Relaxed surfaces of La4Ge3 (I-43d)

Miller indices refer to the conventional cell with roughly a = 9.4 Å. A slab's termination, or an adsorbate's site, needn't be the most stable one. Unless it was free, the lattice is the bulk crystal's, which may come from another functional.

A (100) slab (18 Ge and 24 La atoms), relaxed in r2SCAN+rVV10:
42
Lattice="9.3461 0 0 0 9.3461 0 0 0 29.6592" pbc="T T F"
La 2.632 5.641 7.957
La 7.67 8.134 8.588
Ge 5.03 6.909 9.121
Ge 1.233 7.731 9.318
La 3.881 0.418 9.53
La 5.384 3.976 9.697
Ge 6.924 1.332 10.008
Ge 2.396 3.507 10.038
La 8.808 4.409 10.748
La 0.564 0.988 10.911
Ge 9.185 7.349 11.434
La 2.864 6.515 11.745
La 6.269 7.722 11.947
Ge 3.506 0.113 12.463
Ge 5.874 4.741 12.523
La 6.401 1.784 13.068
La 2.988 3.114 13.125
Ge 9.342 2.457 13.63
La 8.735 5.404 14.19
La 0.626 8.833 14.25
Ge 2.337 5.941 14.83
Ge 7.01 8.29 14.83
La 4.047 8.833 15.409
La 5.285 5.404 15.469
Ge 4.677 2.457 16.029
La 1.686 3.114 16.534
La 7.618 1.784 16.591
Ge 8.145 4.741 17.137
Ge 1.167 0.113 17.197
La 7.75 7.722 17.712
La 1.81 6.515 17.915
Ge 4.834 7.349 18.225
La 4.109 0.988 18.749
La 5.211 4.409 18.911
Ge 2.277 3.507 19.621
Ge 7.095 1.332 19.651
La 8.635 3.976 19.962
La 0.792 0.418 20.129
Ge 3.44 7.731 20.341
Ge 8.989 6.909 20.538
La 6.349 8.134 21.071
La 2.041 5.641 21.702

A (211) slab (18 Ge and 24 La atoms), relaxed in r2SCAN+rVV10 with the first 18 atoms held:
42
Lattice="8.094 0 0 0 13.2174 0 0 0 26.703" pbc="T T F"
La 3.688 0 11.252
La 7.735 6.609 11.252
La 5.037 9.033 11.636
La 0.99 10.793 11.636
La 2.427 3.304 12.144
La 6.474 3.304 12.144
Ge 0.674 0.826 12.621
Ge 4.721 5.783 12.621
La 2.339 7.489 13.543
La 6.386 12.338 13.543
Ge 7.419 9.087 13.574
Ge 3.372 10.739 13.574
Ge 4.721 1.652 14.051
Ge 0.674 4.957 14.051
La 2.339 0 15.067
La 6.386 6.609 15.067
La 7.735 2.424 15.451
La 3.688 4.184 15.451
La 2.529 2.002 8.025
La 6.576 4.607 8.025
La 7.91 9.765 8.478
La 3.863 10.061 8.478
Ge 5.874 7.478 8.76
Ge 1.827 12.348 8.76
Ge 4.809 2.745 9.64
Ge 0.762 3.864 9.64
La 7.573 0.804 9.785
La 3.526 5.804 9.785
Ge 1.969 8.362 10.158
Ge 6.016 11.464 10.158
La 1.069 9.859 16.24
La 5.116 9.967 16.24
Ge 3.33 7.301 16.393
Ge 7.377 12.525 16.393
Ge 2.097 2.456 17.292
Ge 6.144 4.152 17.292
La 4.902 1.054 17.448
La 0.855 5.555 17.448
Ge 7.249 8.044 17.681
Ge 3.202 11.782 17.681
La 0.987 0.1 18.663
La 5.034 6.509 18.663

A (321) slab (30 Ge and 40 La atoms), relaxed in r2SCAN+rVV10 with the first 29 atoms held:
70
Lattice="8.094 0 0 -2.698 20.19 0 0 0 29.4596" pbc="T T F"
Ge 0.674 14.962 12.212
La 5.037 6.443 12.483
La 3.688 16.538 12.483
Ge 4.721 3.065 12.836
La 0.99 8.171 12.816
La 3.688 10.624 12.897
Ge 2.023 18.928 13.461
Ge 0.674 1.983 14.085
La 2.339 4.565 14.065
La -0.359 17.114 14.146
Ge -0.674 6.129 14.397
Ge 0.674 11.177 14.397
La -1.62 13.7 14.397
La 2.427 13.7 14.397
Ge 3.372 7.752 14.709
La 6.386 9.327 14.981
La 5.037 19.422 14.981
La 3.688 0.96 15.314
Ge 4.721 16.044 15.334
La 6.386 3.413 15.395
Ge 4.721 11.717 15.958
La 2.339 9.903 16.644
Ge 0.674 14.962 16.583
La 2.339 17.545 16.563
Ge 3.372 3.966 16.895
La 1.078 6.49 16.895
La 5.125 6.49 16.895
Ge -0.674 19.108 16.895
Ge 6.07 0.541 17.207
La 6.563 2.779 8.168
La 4.863 19.135 9.122
Ge 4.873 0.611 9.438
Ge 5.844 5.482 9.39
Ge 3.544 16.397 9.352
La -0.171 7.786 9.538
La 3.868 8.054 9.595
Ge 0.63 1.879 9.806
La 3.494 3.546 9.994
La 2.513 13.635 10.063
Ge 1.828 10.218 10.299
La -1.818 15.426 10.416
La 1.162 17.976 10.465
Ge 2.015 6.05 10.943
Ge 6.057 9.107 11.537
La -0.377 4.203 11.641
La -0.45 11.697 11.612
Ge -1.907 18.289 11.749
La 2.428 0.706 11.887
La 6.505 0.785 11.96
Ge 4.735 13.401 11.974
La 0.996 2.047 17.409
La -0.346 12.181 17.415
Ge -0.739 8.988 17.791
La 3.716 13.943 17.788
La -1.702 16.349 17.821
Ge 7.398 4.506 18.281
La 5.099 2.709 19.039
Ge 3.114 7.724 18.988
La 4.885 10.412 19.105
Ge 2.127 11.841 19.257
Ge 3.398 16.857 19.349
La 1.107 19.238 19.422
La 5.364 19.359 19.457
Ge 6.163 13.487 19.598
La 1.959 4.697 19.696
La 0.873 14.848 19.938
Ge 2.397 1.663 20.024
La 0.957 9.3 20.159
Ge -0.817 17.299 20.657
La 5.097 15.567 21.37

A (310) slab (24 Ge and 32 La atoms), relaxed in r2SCAN+rVV10 with the first 25 atoms held:
56
Lattice="9.3461 0 0 -4.6731 14.7775 0 0 0 27.1167" pbc="T T F"
La 0.622 2.168 11.908
Ge -2.337 7.758 11.884
Ge 0 11.453 11.884
La 4.051 6.995 12.205
La 1.714 14.384 12.205
La 4.051 3.349 12.301
Ge 1.168 5.172 12.253
La -2.959 10.738 12.301
Ge 7.01 2.586 12.623
La 0.622 8.176 12.599
Ge 4.673 13.669 12.623
La -1.714 13.991 13.386
Ge 3.505 9.605 13.731
La 7.632 5.22 14.076
Ge 2.337 1.847 14.839
Ge 4.673 5.542 14.839
La 0.622 11.035 14.863
La 8.724 1.084 15.161
La 6.387 8.473 15.161
Ge 1.168 14.039 15.209
La 1.714 4.827 15.257
La 4.051 12.216 15.257
La 5.295 2.265 15.554
Ge 0 7.758 15.578
Ge -2.337 11.453 15.578
Ge -1.214 6.82 8.17
La 2.984 2.388 8.376
La 5.334 8.017 8.91
Ge 0.194 2.686 9.032
La 1.56 5.618 9.201
Ge 2.271 13.77 9.233
La -0.581 12.957 9.348
La 6.566 1.938 9.364
La -0.529 9.313 9.393
Ge -3.163 11.126 9.359
Ge 4.553 4.678 9.565
La -4.147 14.065 9.597
Ge 2.435 8.412 9.929
La 7.565 5.133 10.457
Ge 3.489 0.725 10.753
La 2.982 11.148 10.964
La 2.945 8.045 16.464
Ge 8.122 3.682 16.767
La -1.757 14.174 16.952
Ge 2.316 10.772 17.635
La 5.198 5.162 17.836
La -0.648 9.87 17.816
Ge 4.649 14.494 17.918
La 1.875 2.524 18.05
La -0.573 6.241 18.143
La 1.734 13.647 18.122
Ge 2.272 5.452 18.236
Ge 6.175 8.139 18.169
La 5.172 11.03 18.378
Ge 4.799 1.569 18.451
La 7.616 2.004 19.105

A (211) slab (18 Ge and 24 La atoms), relaxed in r2SCAN+rVV10 with the first 16 atoms held:
42
Lattice="8.094 0 0 0 13.2174 0 0 0 27.0866" pbc="T T F"
La 5.037 9.033 11.636
La 0.99 10.793 11.636
La 2.427 3.304 12.144
La 6.474 3.304 12.144
Ge 0.674 0.826 12.621
Ge 4.721 5.783 12.621
La 2.339 7.489 13.543
La 6.386 12.338 13.543
Ge 7.419 9.087 13.574
Ge 3.372 10.739 13.574
Ge 4.721 1.652 14.051
Ge 0.674 4.957 14.051
La 2.339 0 15.067
La 6.386 6.609 15.067
La 7.735 2.424 15.451
La 3.688 4.184 15.451
La 6.583 4.557 8.048
La 7.9 9.704 8.511
La 3.846 9.901 8.504
Ge 5.825 7.417 8.78
Ge 1.796 11.981 8.88
La 7.805 0.858 9.667
Ge 4.859 2.779 9.699
La 3.476 5.657 9.725
Ge 0.621 4.004 9.883
Ge 6.083 11.485 10.182
Ge 2.019 8.259 10.32
La 3.737 0.107 10.904
La 7.682 6.615 11.206
La 1.003 9.996 15.873
La 5.183 10.014 16.273
Ge 7.284 12.531 16.441
Ge 3.391 7.395 16.646
Ge 2.088 2.403 17.307
La 0.91 5.418 17.331
La 4.846 1.042 17.377
Ge 6.133 4.121 17.351
Ge 7.518 8.135 17.811
Ge 3.059 11.583 17.843
La 0.883 0.129 18.67
La 5.284 6.467 18.772
La 2.133 8.92 18.902

A (431) slab (36 Ge and 48 La atoms), relaxed in r2SCAN+rVV10 with the first 34 atoms held:
84
Lattice="8.094 0 0 2.698 27.5143 0 0 0 28.7743" pbc="T T F"
Ge 6.07 7.937 12.188
La 7.735 10.51 12.402
La 5.037 5.116 12.831
Ge 4.721 1.72 12.875
Ge 4.721 12.037 12.875
Ge 7.419 24.869 13.105
La 0.99 6.807 13.319
Ge 8.768 13.625 13.334
Ge 6.07 17.064 13.334
La 3.688 9.242 13.623
La 3.776 19.577 13.563
La 7.823 19.577 13.563
La 5.037 23 13.623
La 3.688 15.169 13.747
Ge 0.674 0.529 14.021
La 2.339 3.103 14.235
Ge 7.419 4.63 14.708
Ge 10.117 21.826 14.708
La 10.433 25.222 14.664
Ge 2.023 17.461 14.938
Ge 3.372 6.217 15.167
Ge 8.768 9.656 15.167
La 6.386 26.913 15.152
La 2.427 12.17 15.396
La 6.474 12.17 15.396
La 6.386 1.835 15.455
La 7.735 15.592 15.455
La 6.386 7.761 15.58
Ge 6.07 20.636 15.854
La 7.735 23.209 16.068
Ge 4.721 14.419 16.541
La 5.037 17.815 16.497
Ge 4.721 24.736 16.541
Ge 4.721 10.053 16.77
La 6.581 1.903 8.205
Ge 8.996 22.875 8.809
La 10.305 25.539 8.814
La 7.968 19.997 9.183
Ge 7.584 27.159 9.272
Ge 7.355 17.031 9.536
Ge 5.848 4.469 9.677
La 3.603 21.723 9.746
Ge 0.646 0.868 9.781
La 7.911 6.776 10.035
La 6.572 24.195 10.028
La 3.497 2.47 10.077
La 3.883 6.998 10.118
Ge 3.523 15.182 10.644
La 4.861 17.922 10.658
Ge 1.812 9.009 10.989
La 2.502 12.473 11.039
Ge 2.055 19.632 11.152
Ge 2.034 4.873 11.29
La 6.315 14.411 11.429
Ge 6.128 21.111 11.374
Ge 3.501 24.443 11.394
La 5.146 26.997 11.724
La 7.711 2.999 11.774
La 9.203 16.679 11.762
La 9.202 27.051 11.788
La 9.115 22.622 11.96
Ge 3.453 2.252 16.942
La 9.107 19.48 16.962
Ge 8.782 26.265 17.134
La 1.139 4.637 17.204
La 2.395 8.222 17.196
La 3.71 21.848 17.212
La 1.003 0.399 17.336
La 5.411 4.758 17.276
Ge 8.553 13.21 17.608
La 2.219 15.819 17.904
Ge 7.794 7.099 18.117
La 7.395 10.172 18.085
Ge 7.525 17.29 18.266
Ge 7.299 2.595 18.351
Ge 3.444 18.928 18.773
Ge 8.709 22.231 18.81
La 6.386 14.647 18.916
La 2.536 24.602 18.949
La 5.098 0.912 18.982
La 6.539 24.496 19.028
La 6.246 20.165 19.213
Ge 4.556 22.62 20.138
La 2.368 20.805 20.712

A (310) slab (24 Ge and 32 La atoms), relaxed in r2SCAN+rVV10 with the first 24 atoms held:
56
Lattice="9.3461 0 0 -4.6731 14.7775 0 0 0 26.6991" pbc="T T F"
Ge 1.168 5.172 11.145
La 4.051 6.995 11.097
La 1.714 14.384 11.097
La 4.051 3.349 11.193
La -2.959 10.738 11.193
Ge 7.01 2.586 11.514
La 0.622 8.176 11.49
Ge 4.673 13.669 11.514
La -1.714 13.991 12.277
Ge 3.505 9.605 12.623
La 7.632 5.22 12.968
Ge 2.337 1.847 13.731
Ge 4.673 5.542 13.731
La 0.622 11.035 13.755
La 8.724 1.084 14.052
La 1.714 4.827 14.149
La 6.387 8.473 14.052
La 4.051 12.216 14.149
Ge 1.168 14.039 14.1
La 5.295 2.265 14.446
Ge 0 7.758 14.47
Ge -2.337 11.453 14.47
La 2.959 8.079 15.233
Ge -1.168 3.694 15.578
Ge -0.203 2.766 8.009
La 5.108 8.112 7.951
La 6.207 1.928 8.203
La 1.907 5.186 8.212
Ge -3.216 11.105 8.219
Ge 2.263 13.751 8.16
La -0.609 12.999 8.263
La -0.664 9.388 8.494
La -4.168 14.2 8.468
Ge 4.835 5.012 8.687
Ge 2.223 8.276 8.686
La 7.748 5.048 9.379
Ge 3.462 0.729 9.665
La 2.955 11.127 9.77
Ge -2.311 7.797 10.647
La 0.602 2.139 10.775
Ge 0.039 11.417 10.788
La -1.691 14.116 15.884
La 5.229 5.071 16.7
Ge 2.524 10.598 16.806
Ge 4.595 14.596 16.84
La 1.855 2.585 16.939
La -0.614 6.28 16.976
La -0.565 9.869 16.976
Ge 6.035 8.091 17.203
La 1.629 13.568 17.182
Ge 4.825 1.793 17.343
Ge 2.311 5.73 17.335
La 5.485 11.432 17.405
La 7.635 2.074 17.994
Ge -1.075 12.406 18.166
La 3.418 8.227 18.577

A (210) slab (30 Ge and 40 La atoms), relaxed in r2SCAN+rVV10:
70
Lattice="9.3461 0 0 0 20.8986 0 0 0 25.669" pbc="T T F"
La 6.745 19.635 7.827
La 0.519 1.444 8.02
Ge 0.206 19.35 8.276
La 2.84 10.353 8.549
Ge 1.582 4.261 8.725
Ge 6.985 1.485 8.819
La 4.072 2.397 8.799
La 4.152 6.029 8.886
Ge 6.962 6.84 9.073
Ge 8.171 14.736 9.1
La 2.982 18.865 9.155
La 0.517 7.165 9.378
Ge 0.095 10.513 9.387
La 6.429 9.729 9.486
La 1.503 13.418 9.893
Ge 4.466 12.412 10.03
La 5.376 15.559 10.04
La 7.65 4.034 10.338
La 8.824 17.201 10.417
Ge 5.834 18.741 10.51
Ge 3.46 8.326 10.572
Ge 2.407 0.565 10.654
Ge 2.458 16.239 10.911
La 8.778 20.644 11.042
La 7.492 12.682 11.066
Ge 4.728 4.186 11.269
La 5.379 0.762 11.545
La 1.71 3.432 11.596
La 6.353 7.024 12.105
La 0.416 9.619 12.245
Ge 9.336 6.282 12.276
La 3.823 10.726 12.502
Ge 6.766 9.968 12.744
La 2.93 18.572 12.706
Ge 8.217 2.09 12.834
Ge 1.063 12.539 12.834
Ge 6.766 15.11 12.924
La 2.93 6.507 12.963
La 3.823 14.352 13.167
La 0.416 15.46 13.424
Ge 9.336 18.796 13.393
La 6.353 18.055 13.564
La 1.71 0.748 14.073
La 5.379 3.417 14.124
Ge 4.728 20.892 14.4
La 8.778 4.434 14.627
La 7.492 12.396 14.603
Ge 2.458 8.84 14.758
Ge 2.407 3.615 15.015
Ge 3.46 16.753 15.097
Ge 5.834 6.338 15.159
La 7.65 0.146 15.331
La 8.824 7.877 15.252
La 5.376 9.52 15.629
Ge 4.466 12.666 15.639
La 1.503 11.66 15.776
La 6.429 15.35 16.183
Ge 0.095 14.566 16.282
La 0.517 17.913 16.291
La 2.982 6.213 16.514
Ge 8.171 10.342 16.569
Ge 6.962 18.239 16.595
Ge 6.985 2.694 16.85
La 4.152 19.049 16.783
La 4.072 1.783 16.87
Ge 1.582 20.817 16.944
La 2.84 14.725 17.12
Ge 0.206 5.729 17.393
La 0.519 2.736 17.649
La 6.745 5.444 17.842
